Relaxed surfaces of AsP3In4 (I-42m)

Miller indices refer to the conventional cell with roughly a = 5.9 Å, c = 11.9 Å. A slab's termination, or an adsorbate's site, needn't be the most stable one. Unless it was free, the lattice is the bulk crystal's, which may come from another functional.

A (101) slab (6 As, 24 In and 18 P atoms), relaxed in r2SCAN+rVV10:
48
Lattice="5.9337 0 0 0 13.2663 0 0 0 30.2613" pbc="T T F"
In 1.199 3.601 7.224
As 5.205 0.786 7.459
P 0.084 9.376 8.247
P 3.475 2.151 8.378
In 4.777 11.592 8.414
In 1.444 0.74 9.271
In 4.833 7.497 9.47
P 0.101 5.251 9.562
P 2.805 11.943 9.934
In 4.523 3.329 10.423
In 1.456 9.856 10.379
P 2.922 7.885 11.095
P 0.028 1.39 11.292
In 1.382 5.894 11.693
In 4.384 12.706 11.845
As 5.882 10.601 12.42
As 2.971 3.966 12.455
In 4.375 8.57 13.122
In 1.478 1.973 13.264
P 5.93 6.628 13.753
P 2.966 0.002 13.874
In 1.494 11.259 14.435
In 4.45 4.687 14.509
P 2.925 9.249 15.083
P 5.892 2.688 15.178
In 4.461 0.678 15.826
In 1.483 7.251 15.752
P 5.933 11.936 16.387
P 2.963 5.309 16.509
In 4.445 9.965 16.997
In 1.409 3.367 17.139
As 2.915 1.336 17.841
As 0.004 7.971 17.806
In 1.417 12.498 18.416
In 4.349 6.043 18.568
P 2.995 10.548 18.97
P 5.889 4.052 19.166
In 1.556 8.608 19.838
In 4.423 2.081 19.882
P 5.772 13.261 20.328
P 3.068 6.686 20.699
In 1.866 4.44 20.791
In 4.411 11.198 20.99
In 1.81 0.345 21.847
P 0.509 9.787 21.883
P 3.05 2.562 22.015
As 2.238 11.151 22.802
In 4.166 8.336 23.037
